Relaxed structures from a DFT study of these cases:
- Cu in place of one Si atom in the top plane of the Mo/Si-terminated tetragonal MoSi2(110) surface
- Cu in place of one Si atom 2.3 Å below the Mo/Si-terminated tetragonal MoSi2(110) surface
- Cu in place of one Si atom 4.5 Å below the Mo/Si-terminated tetragonal MoSi2(110) surface

They can include metastable forms, forms that only their symmetry keeps from distorting, and reference structures, such as a clean host or a free molecule. Many lattices were held, and may come from another functional. Learned potentials proposed many of the starting structures, and made any amorphous part.

A slab (1 Cu, 18 Mo and 35 Si atoms), relaxed in rev-vdW-DF2 with the first 18 atoms held:
54
Lattice="7.8727 0 0 -3.9298 6.8142 0 0 0 24.9" pbc="T T F"
Si -0.647 1.121 5.5
Mo 1.969 1.136 5.5
Si 4.585 1.15 5.5
Mo -1.965 3.407 5.5
Si 0.651 3.421 5.5
Si 3.292 3.393 5.5
Si -3.283 5.693 5.5
Si -0.642 5.664 5.5
Mo 1.974 5.678 5.5
Mo 0 0 7.773
Si 2.616 0.014 7.773
Si -1.318 2.286 7.773
Si 1.322 2.257 7.773
Mo 3.938 2.271 7.773
Si -2.612 4.529 7.773
Mo 0.004 4.543 7.773
Si 2.62 4.557 7.773
Si 1.327 6.8 7.773
Mo 1.968 1.136 10.032
Si 4.587 1.147 10.049
Mo -1.965 3.407 10.034
Si 0.652 3.418 10.049
Si -3.281 5.689 10.049
Mo 1.973 5.679 10.032
Si -0.649 1.124 10.055
Si 3.289 3.397 10.051
Si -0.645 5.668 10.051
Si 2.618 0.003 12.327
Si -1.316 2.282 12.333
Si 1.318 2.261 12.314
Mo 3.934 2.269 12.298
Si -2.617 4.537 12.32
Mo 0.008 4.545 12.298
Si 2.628 4.55 12.327
Mo -3.927 6.809 12.303
Si 1.325 6.806 12.314
Mo -1.956 3.391 14.53
Mo 1.973 5.677 14.55
Si -0.652 1.13 14.604
Mo 1.97 1.135 14.55
Si 4.581 1.143 14.604
Si 0.658 3.421 14.604
Si 3.311 3.391 14.618
Si -0.651 5.646 14.618
Si -3.277 5.681 14.676
Mo -0.034 0.058 16.784
Mo 3.895 2.225 16.781
Si 1.322 2.265 16.828
Si -1.361 2.36 16.831
Mo 0.066 4.557 16.781
Si 2.671 4.565 16.817
Si -1.347 6.788 16.817
Si 1.32 6.804 16.828
Cu -2.624 4.549 17.063

A slab (1 Cu, 18 Mo and 35 Si atoms), relaxed in rev-vdW-DF2 with the first 18 atoms held:
54
Lattice="7.8727 0 0 -3.9298 6.8142 0 0 0 24.9" pbc="T T F"
Si -0.647 1.121 5.5
Mo 1.969 1.136 5.5
Si 4.585 1.15 5.5
Mo -1.965 3.407 5.5
Si 0.651 3.421 5.5
Si 3.292 3.393 5.5
Si -3.283 5.693 5.5
Si -0.642 5.664 5.5
Mo 1.974 5.678 5.5
Mo 0 0 7.773
Si 2.616 0.014 7.773
Si -1.318 2.286 7.773
Si 1.322 2.257 7.773
Mo 3.938 2.271 7.773
Si -2.612 4.529 7.773
Mo 0.004 4.543 7.773
Si 2.62 4.557 7.773
Si 1.327 6.8 7.773
Mo 1.968 1.137 10.027
Si 0.655 3.415 10.048
Mo 5.905 3.404 10.024
Mo 1.977 5.679 10.024
Si 4.586 1.144 10.061
Si 7.223 1.125 10.053
Si 3.29 3.397 10.053
Si -3.278 5.689 10.061
Si -0.649 5.676 10.057
Si 1.314 2.271 12.32
Mo 3.942 2.273 12.292
Si 6.557 2.276 12.32
Si -2.591 4.543 12.338
Mo 0.011 4.531 12.251
Si 2.628 4.55 12.32
Si 1.304 6.789 12.338
Mo 3.94 6.812 12.292
Si -1.297 6.8 12.412
Si -0.65 1.127 14.6
Si 4.538 1.102 14.596
Mo 1.918 1.224 14.557
Si 3.288 3.399 14.6
Mo 5.871 3.352 14.564
Si 0.593 3.522 14.62
Si -3.217 5.71 14.596
Cu -0.664 5.702 14.619
Mo 2.04 5.683 14.564
Si -1.285 6.78 16.7
Si 1.333 2.239 16.834
Mo 3.938 2.256 16.785
Si 6.539 2.264 16.829
Si -2.569 4.503 16.817
Si 2.647 4.56 16.828
Mo -3.916 6.807 16.785
Si 1.328 6.751 16.817
Mo 0.036 4.487 16.894

A slab (1 Cu, 18 Mo and 35 Si atoms), relaxed in rev-vdW-DF2 with the first 18 atoms held:
54
Lattice="7.8727 0 0 -3.9298 6.8142 0 0 0 24.9" pbc="T T F"
Si -0.647 1.121 5.5
Mo 1.969 1.136 5.5
Si 4.585 1.15 5.5
Mo -1.965 3.407 5.5
Si 0.651 3.421 5.5
Si 3.292 3.393 5.5
Si -3.283 5.693 5.5
Si -0.642 5.664 5.5
Mo 1.974 5.678 5.5
Mo 0 0 7.773
Si 2.616 0.014 7.773
Si -1.318 2.286 7.773
Si 1.322 2.257 7.773
Mo 3.938 2.271 7.773
Si -2.612 4.529 7.773
Mo 0.004 4.543 7.773
Si 2.62 4.557 7.773
Si 1.327 6.8 7.773
Mo 1.968 1.135 10.021
Mo -1.963 3.408 10.021
Mo 1.984 5.661 9.972
Si 4.598 1.128 10.136
Si 7.204 1.11 10.073
Si 0.648 3.412 10.054
Si 3.283 3.409 10.05
Si -3.273 5.691 10.054
Si -0.621 5.677 10.073
Mo 0.069 0.015 12.314
Si 2.703 0.027 12.313
Cu 5.228 0.036 12.31
Si 6.501 2.217 12.313
Si 1.312 2.282 12.312
Mo 3.889 2.358 12.313
Mo -0.043 4.491 12.314
Si 2.568 4.647 12.314
Si 5.245 4.551 12.312
Si 4.591 1.14 14.519
Mo 1.964 1.139 14.578
Si 7.212 1.103 14.572
Mo -1.965 3.414 14.578
Si 0.644 3.42 14.595
Si 3.285 3.404 14.592
Si -3.278 5.699 14.595
Si -0.619 5.667 14.572
Mo 1.983 5.663 14.635
Mo 0.006 0.004 16.783
Si 2.612 0.023 16.82
Si 1.337 2.243 16.849
Si -1.323 2.294 16.82
Mo 3.942 2.266 16.757
Mo -0.002 4.54 16.783
Si 5.267 4.51 16.849
Si 2.614 4.568 16.868
Si 1.33 6.795 16.856
